Relaxed surfaces of LaThCo4B4 (F222)

Miller indices refer to the conventional cell with roughly a = 5.8 Å, b = 9.0 Å, c = 9.9 Å. A slab's termination, or an adsorbate's site, needn't be the most stable one. Unless it was free, the lattice is the bulk crystal's, which may come from another functional.

A (111) slab (12 B, 12 Co, 3 La and 3 Th atoms), relaxed in r2SCAN with the first 10 atoms held:
30
Lattice="5.2606 0 0 -1.5436 5.5688 0 0 0 27.5332" pbc="T T F"
Th 0.457 0.209 12.145
B 4.382 2.837 12.473
Co 3.087 1.323 12.676
B 1.753 5.106 13.553
Co 0.457 3.599 13.76
Co 3.087 3.633 13.776
B 1.792 2.119 13.979
Co 2.001 0.327 14.854
B -0.839 4.388 15.061
La 4.631 1.448 15.388
Th 2.837 2.348 8.013
B 1.368 4.75 8.291
Co 0.038 3.436 8.554
B 0.279 1.632 9.143
Co 4.241 0.089 9.341
Co 1.589 0.175 9.394
B 3.985 4.217 9.723
Co 4.184 2.382 10.545
B 2.909 0.894 10.683
La 1.549 3.526 11.107
Th 1.984 3.707 16.459
B 2.173 0.772 16.833
Co -0.62 4.822 16.981
B -0.42 3 17.818
Co 3.504 1.471 18.119
Co 0.853 1.551 18.162
B 4.802 0.019 18.347
Co 3.485 3.791 18.925
B 2.192 2.454 19.199
La 0.706 4.806 19.747

A (110) slab (20 B, 20 Co, 5 La and 5 Th atoms), relaxed in r2SCAN:
50
Lattice="5.2606 0 0 0 10.0546 0 0 0 26.8919" pbc="T T F"
B 0.236 2.577 8.098
B 2.881 9.973 8.09
La 1.757 4.892 8.394
Co 4.203 1.199 8.616
Co 1.576 1.313 8.627
Th 4.365 7.686 8.748
Co 4.201 3.706 8.816
Co 1.551 8.856 8.776
B 0.272 0.065 9.526
B 2.894 2.465 9.517
B 4.459 5.06 10.129
B 1.808 7.485 10.095
Co 0.528 6.245 10.989
Co 3.133 6.297 10.975
Th 0.489 2.547 11.064
Co 3.079 3.756 11.065
Co 0.457 8.809 11.062
La 3.106 10.053 11.091
B 1.827 5.053 11.887
B 4.453 7.51 11.851
B 3.295 2.529 12.61
B 0.652 10.046 12.618
Co 2.001 1.247 13.446
Co 4.631 1.287 13.446
Co 2.001 3.803 13.446
La 4.631 5.069 13.446
Th 2.001 7.515 13.446
Co 4.631 8.741 13.446
B 0.706 2.529 14.282
B 3.349 10.046 14.274
B 2.174 5.053 15.005
B 4.808 7.51 15.04
Th 3.512 2.547 15.828
Co 0.922 3.756 15.827
Co 3.544 8.809 15.83
La 0.895 10.053 15.801
Co 3.473 6.245 15.902
Co 0.868 6.297 15.917
B 4.803 5.06 16.763
B 2.193 7.485 16.797
B 3.729 0.065 17.366
B 1.107 2.465 17.375
Co 5.061 3.706 18.076
Th 4.897 7.686 18.144
Co 2.45 8.856 18.116
Co 5.059 1.199 18.276
Co 2.425 1.313 18.265
La 2.244 4.892 18.498
B 3.765 2.577 18.794
B 1.12 9.973 18.802

A (101) slab (20 B, 20 Co, 5 La and 5 Th atoms), relaxed in r2SCAN:
50
Lattice="5.7787 0 0 0 8.8438 0 0 0 26.8181" pbc="T T F"
Co 3.277 0.132 8.033
Co 0.376 2.077 8.082
La 4.24 4.324 8.234
B 1.513 0.616 8.543
B 4.386 1.587 8.582
B 1.244 3.66 8.626
Th 1.419 6.728 8.636
B 4.156 7.383 8.57
Co 2.617 2.3 9.112
Co 5.507 8.758 9.101
Co 1.853 4.453 10.309
Co 4.714 6.58 10.27
Th 0.078 2.228 10.931
B 2.968 2.906 10.939
B 0.061 5.071 10.888
B 2.963 5.989 10.934
B 0.065 8.139 10.935
La 2.991 0.037 10.968
Co 4.077 4.425 11.542
Co 1.169 6.619 11.551
Co 3.348 2.219 12.782
Co 0.449 8.833 12.776
B 4.453 0.669 13.409
B 1.563 1.531 13.409
B 4.453 3.765 13.409
La 1.563 4.413 13.409
Th 4.453 6.633 13.409
B 1.563 7.295 13.409
Co 5.557 2.219 14.036
Co 2.677 8.833 14.043
Co 4.829 4.425 15.276
Co 1.958 6.619 15.267
La 0.136 0.037 15.85
Th 3.048 2.228 15.887
B 0.158 2.906 15.879
B 3.066 5.071 15.93
B 0.164 5.989 15.884
B 3.061 8.139 15.883
Co 1.274 4.453 16.509
Co 4.191 6.58 16.548
Co 0.51 2.3 17.706
Co 3.398 8.758 17.717
B 4.519 1.587 18.236
B 1.882 3.66 18.192
Th 1.708 6.728 18.182
B 4.749 7.383 18.248
B 1.614 0.616 18.275
La 4.665 4.324 18.584
Co 2.75 2.077 18.736
Co 5.628 0.132 18.785

A (010) slab (12 B, 12 Co, 3 La and 3 Th atoms), relaxed in r2SCAN with the first 10 atoms held:
30
Lattice="5.6992 0 0 -2.8496 5.0273 0 0 0 28.034" pbc="T T F"
B 2.85 0 12.242
Co 1.425 1.242 12.912
Th -1.425 2.514 12.912
Co 1.425 3.786 12.912
B 0 0 13.583
B 1.425 2.514 14.454
La 2.85 0 15.123
Co 0 1.28 15.123
Co 2.85 3.748 15.123
B -1.425 2.514 15.792
B 0 0 7.995
Th 1.425 2.514 8.461
Co 4.271 1.122 8.564
Co -1.422 3.906 8.564
B 2.85 0 9.182
B -1.425 2.514 9.954
La 0 0 10.687
Co 2.817 1.29 10.722
Co 0.032 3.737 10.722
B 1.425 2.514 11.344
B 0 0 16.699
Co 4.308 1.219 17.301
Co -1.459 3.808 17.301
Th 1.425 2.514 17.376
B 2.85 0 18.049
B -1.425 2.514 18.813
Co 2.832 1.418 19.405
Co 0.017 3.609 19.405
La 0 0 19.817
B 1.425 2.514 20.037
